Relaxed structures: P6/mmm CoSn(10-10) on Fm-3m Au(100)

3 cells of CoSn(10-10) on 8 of Au(100), with [0001] along [001]; the film is strained by +4.8% and −1.5% in the plane and −1.1% along its normal. The learned potential PET-MAD placed the film on the substrate, for up to three pairs of terminations. DFT then relaxed up to 6 Å on each side of the interface, with the rest of the substrate held and the rest of the film rigid, and the same atoms of each slab alone.

The interface (48 Au, 27 Co and 27 Sn atoms), relaxed in r2SCAN+rVV10:
102
Lattice="2.9074 2.9074 0 -11.6294 11.6294 0 0 0 38.4" pbc="T T F"
Au -1.451 4.355 7.064
Au 1.456 4.355 7.064
Au -4.358 7.262 7.064
Au -1.451 7.262 7.064
Au -7.266 10.17 7.064
Au -4.358 10.17 7.064
Au -10.173 13.077 7.064
Au -7.266 13.077 7.064
Au 0.001 2.9 9.101
Au -2.906 5.807 9.101
Au 0.001 5.807 9.101
Au -5.814 8.715 9.101
Au -2.906 8.715 9.101
Au -8.721 11.622 9.101
Au -5.814 11.622 9.101
Au -8.721 14.529 9.101
Au -1.447 1.457 11.169
Au -4.354 4.364 11.169
Au -1.447 4.364 11.169
Au -7.262 7.271 11.169
Au -4.354 7.271 11.169
Au -10.169 10.179 11.169
Au -7.262 10.179 11.169
Au -10.169 13.086 11.169
Au -2.9 2.917 13.203
Au 0.034 2.891 13.245
Au -2.929 5.853 13.241
Au -8.719 8.735 13.171
Au -5.769 8.693 13.227
Au -8.756 11.68 13.236
Au -0.001 0.017 13.259
Au -5.797 5.813 13.254
Au -7.266 10.193 15.137
Au -1.459 4.387 15.184
Au -7.245 7.266 15.241
Au -1.42 1.445 15.275
Au -4.376 4.399 15.289
Au -10.188 10.209 15.271
Au -4.361 7.29 15.439
Au -10.151 13.08 15.456
Au -5.931 8.862 17.15
Au -0.08 3.018 17.18
Au -2.832 5.77 17.217
Au -8.571 11.502 17.188
Au -2.899 2.932 17.603
Au -8.699 8.727 17.6
Au -0.162 0.202 18.038
Au -5.732 5.771 17.97
Co -7.282 10.224 19.232
Sn -1.489 4.433 19.449
Co -3.589 6.538 19.446
Co 0.559 2.391 19.485
Sn -5.349 8.301 19.608
Sn -9.297 12.25 19.569
Sn -8.773 8.812 20.7
Sn -4.896 4.938 20.843
Sn -1.019 1.061 20.89
Co -0.524 3.473 21.649
Co -2.485 5.434 21.617
Co -6.386 9.334 21.643
Co -8.257 11.205 21.607
Co 1.381 1.569 21.781
Co -4.384 7.333 21.774
Sn -2.966 3.007 22.335
Sn -6.854 6.896 22.366
Sn -10.683 10.724 22.356
Sn 0.42 2.53 23.909
Co -1.512 4.461 23.859
Sn -3.428 6.377 23.902
Co -5.423 8.371 23.888
Sn -7.32 10.27 23.873
Co -9.203 12.152 23.881
Sn -2.957 2.998 25.386
Sn -6.833 6.875 25.386
Sn -10.71 10.751 25.386
Co 1.404 1.547 26.105
Co -0.533 3.485 26.109
Co -2.472 5.423 26.105
Co -4.409 7.362 26.109
Co -6.349 9.3 26.105
Co -8.286 11.238 26.109
Sn -1.018 1.06 26.871
Sn -4.895 4.937 26.871
Sn -8.771 8.813 26.871
Sn -1.505 4.456 28.279
Sn -5.381 8.332 28.279
Sn -9.258 12.209 28.279
Co 0.432 2.517 28.383
Co -3.444 6.394 28.383
Co -7.321 10.27 28.383
Sn -1.022 1.062 30.015
Sn -4.898 4.938 30.015
Sn -8.775 8.815 30.015
Co 1.468 1.479 30.431
Co -0.605 3.553 30.431
Co -2.409 5.356 30.431
Co -4.481 7.429 30.431
Co -6.285 9.232 30.431
Co -8.358 11.306 30.431
Sn -2.96 3.001 31.308
Sn -6.837 6.877 31.308
Sn -10.713 10.754 31.308

The strained slab of P6/mmm CoSn(10-10) alone (27 Co and 27 Sn atoms), relaxed in r2SCAN+rVV10:
54
Lattice="2.9074 2.9074 0 -11.6294 11.6294 0 0 0 25.6" pbc="T T F"
Co 0.433 2.523 6.884
Sn -1.507 4.46 6.911
Co -3.444 6.399 6.884
Sn -5.384 8.336 6.911
Co -7.32 10.276 6.884
Sn -9.26 12.213 6.911
Sn -1.02 1.068 8.241
Sn -4.897 4.945 8.241
Sn -8.773 8.821 8.241
Co 1.379 1.577 9.095
Co -0.512 3.468 9.094
Co -2.498 5.453 9.095
Co -4.389 7.345 9.094
Co -6.374 9.33 9.095
Co -8.265 11.221 9.094
Sn -2.959 3.007 9.752
Sn -6.835 6.883 9.752
Sn -10.711 10.76 9.752
Sn 0.433 2.523 11.314
Co -1.505 4.46 11.283
Sn -3.443 6.4 11.314
Co -5.381 8.337 11.283
Sn -7.32 10.276 11.314
Co -9.258 12.213 11.283
Sn -2.957 3.005 12.799
Sn -6.833 6.882 12.799
Sn -10.71 10.758 12.799
Co 1.404 1.554 13.519
Co -0.533 3.492 13.523
Co -2.472 5.431 13.519
Co -4.409 7.369 13.523
Co -6.349 9.307 13.519
Co -8.286 11.245 13.523
Sn -1.018 1.067 14.284
Sn -4.895 4.944 14.284
Sn -8.771 8.82 14.284
Sn -1.505 4.463 15.692
Sn -5.381 8.34 15.692
Sn -9.258 12.216 15.692
Co 0.432 2.525 15.797
Co -3.444 6.401 15.797
Co -7.321 10.278 15.797
Sn -1.022 1.069 17.429
Sn -4.898 4.946 17.429
Sn -8.775 8.822 17.429
Co 1.468 1.487 17.845
Co -0.605 3.56 17.845
Co -2.409 5.363 17.845
Co -4.481 7.437 17.845
Co -6.285 9.24 17.845
Co -8.357 11.313 17.845
Sn -2.96 3.008 18.721
Sn -6.837 6.884 18.721
Sn -10.713 10.761 18.721

The interface (48 Au, 27 Co and 27 Sn atoms), relaxed in r2SCAN+rVV10:
102
Lattice="2.9074 2.9074 0 -11.6294 11.6294 0 0 0 38.4" pbc="T T F"
Au -1.451 4.355 7.221
Au 1.456 4.355 7.221
Au -4.358 7.262 7.221
Au -1.451 7.262 7.221
Au -7.266 10.17 7.221
Au -4.358 10.17 7.221
Au -10.173 13.077 7.221
Au -7.266 13.077 7.221
Au 0.001 2.9 9.258
Au -2.906 5.807 9.258
Au 0.001 5.807 9.258
Au -5.814 8.715 9.258
Au -2.906 8.715 9.258
Au -8.721 11.622 9.258
Au -5.814 11.622 9.258
Au -8.721 14.529 9.258
Au -1.447 1.457 11.326
Au -4.354 4.364 11.326
Au -1.447 4.364 11.326
Au -7.262 7.271 11.326
Au -4.354 7.271 11.326
Au -10.169 10.179 11.326
Au -7.262 10.179 11.326
Au -10.169 13.086 11.326
Au -5.842 8.689 13.321
Au 0.022 0.047 13.416
Au -2.855 2.927 13.412
Au 0.062 2.964 13.405
Au -2.842 5.788 13.421
Au -2.893 8.648 13.369
Au -5.888 11.639 13.366
Au -8.749 11.69 13.422
Au -4.425 10.107 15.285
Au -4.477 7.187 15.405
Au -7.346 10.053 15.398
Au -1.288 1.617 15.474
Au -4.272 4.38 15.482
Au -10.161 10.251 15.481
Au 1.508 1.549 15.567
Au -1.349 4.418 15.556
Au -3.285 8.717 17.37
Au -5.822 11.25 17.365
Au 0.341 3.254 17.501
Au -2.793 5.937 17.51
Au -8.607 11.704 17.505
Au -2.929 3.157 17.813
Au -11.387 11.563 17.819
Au -5.997 8.537 17.987
Sn -0.867 2.014 19.467
Sn -4.651 5.957 19.514
Sn -8.55 9.859 19.523
Co 1.567 2.555 20.101
Co -0.328 4.452 20.096
Co -2.267 6.441 20.137
Co -4.177 8.381 20.094
Co -6.13 10.336 20.103
Co -8.072 12.247 20.131
Sn -2.749 3.994 20.727
Sn -10.517 11.763 20.726
Sn -6.612 7.896 20.76
Sn 0.626 3.51 22.303
Co -1.274 5.439 22.262
Sn -3.23 7.408 22.306
Co -5.168 9.338 22.273
Sn -7.104 11.284 22.307
Co -9.069 13.234 22.262
Sn -2.749 4.006 23.779
Sn -6.624 7.885 23.792
Sn -10.503 11.76 23.779
Co 1.611 2.555 24.494
Co -0.326 4.493 24.498
Co -2.266 6.431 24.494
Co -4.203 8.37 24.498
Co -6.142 10.308 24.494
Co -8.079 12.246 24.498
Sn -0.811 2.067 25.217
Sn -4.688 5.944 25.217
Sn -8.564 9.82 25.217
Co 0.639 3.525 26.729
Sn -1.3 5.462 26.712
Co -3.237 7.402 26.729
Sn -5.176 9.339 26.712
Co -7.114 11.278 26.729
Sn -9.053 13.215 26.712
Sn -0.815 2.07 28.261
Sn -4.691 5.946 28.261
Sn -8.568 9.823 28.261
Co 1.633 2.531 28.937
Co -0.354 4.518 28.934
Co -2.243 6.407 28.937
Co -4.231 8.395 28.934
Co -6.12 10.284 28.937
Co -8.107 12.271 28.934
Sn -2.753 4.006 29.797
Sn -6.629 7.883 29.797
Sn -10.505 11.759 29.797
Sn 0.631 3.522 31.129
Co -1.3 5.463 31.139
Sn -3.245 7.399 31.129
Co -5.177 9.339 31.139
Sn -7.122 11.275 31.129
Co -9.053 13.216 31.139

The strained slab of P6/mmm CoSn(10-10) alone (27 Co and 27 Sn atoms), relaxed in r2SCAN+rVV10:
54
Lattice="2.9074 2.9074 0 -11.6294 11.6294 0 0 0 25.6" pbc="T T F"
Sn -0.816 2.062 6.984
Sn -4.692 5.939 6.984
Sn -8.569 9.815 6.984
Co 1.534 2.62 7.786
Co -0.258 4.412 7.785
Co -2.342 6.496 7.786
Co -4.135 8.289 7.786
Co -6.219 10.373 7.786
Co -8.011 12.165 7.785
Sn -2.754 4.001 8.188
Sn -6.63 7.877 8.188
Sn -10.507 11.753 8.188
Co -1.3 5.454 9.801
Co -5.177 9.331 9.801
Co -9.053 13.207 9.801
Sn 0.637 3.517 9.945
Sn -3.239 7.393 9.945
Sn -7.116 11.27 9.945
Sn -2.753 4 11.327
Sn -6.629 7.876 11.327
Sn -10.506 11.753 11.327
Co 1.607 2.547 12.08
Co -0.33 4.486 12.084
Co -2.27 6.424 12.08
Co -4.207 8.362 12.084
Co -6.146 10.3 12.08
Co -8.083 12.239 12.084
Sn -0.815 2.06 12.803
Sn -4.692 5.936 12.803
Sn -8.568 9.813 12.803
Co 0.635 3.518 14.314
Sn -1.304 5.455 14.298
Co -3.241 7.394 14.314
Sn -5.181 9.331 14.298
Co -7.118 11.271 14.314
Sn -9.057 13.208 14.298
Sn -0.819 2.062 15.847
Sn -4.695 5.939 15.847
Sn -8.572 9.815 15.847
Co 1.629 2.523 16.523
Co -0.358 4.511 16.519
Co -2.247 6.4 16.523
Co -4.235 8.387 16.519
Co -6.124 10.276 16.523
Co -8.111 12.264 16.519
Sn -2.757 3.999 17.383
Sn -6.633 7.875 17.383
Sn -10.509 11.752 17.383
Sn 0.627 3.515 18.715
Co -1.305 5.455 18.725
Sn -3.25 7.391 18.715
Co -5.181 9.332 18.725
Sn -7.126 11.268 18.715
Co -9.057 13.208 18.725
